Relaxed crystal structures

TaOs (Pmma), relaxed in r2SCAN:
{"group": "Pmma", "cell": {"a": 4.516, "b": 3.042, "c": 4.664}, "sites": [["Ta", "2f", 0.25, 0.5, 0.7668], ["Os", "2e", 0.25, 0, 0.2818]]}

TaOs (Cmmm), relaxed in r2SCAN:
{"group": "Cmmm", "cell": {"a": 6.875, "b": 12.162, "c": 3.061}, "sites": [["Ta", "2a", 0, 0, 0], ["Ta", "2b", 0.5, 0, 0], ["Ta", "4i", 0, 0.236, 0], ["Os", "8q", 0.2287, 0.3746, 0.5]]}

TaB (Pnma), relaxed in PBEsol:
{"group": "Pnma", "cell": {"a": 6.086, "b": 3.153, "c": 4.635}, "sites": [["Ta", "4c", 0.1751, 0.25, 0.1231], ["B", "4c", 0.0323, 0.25, 0.6046]]}
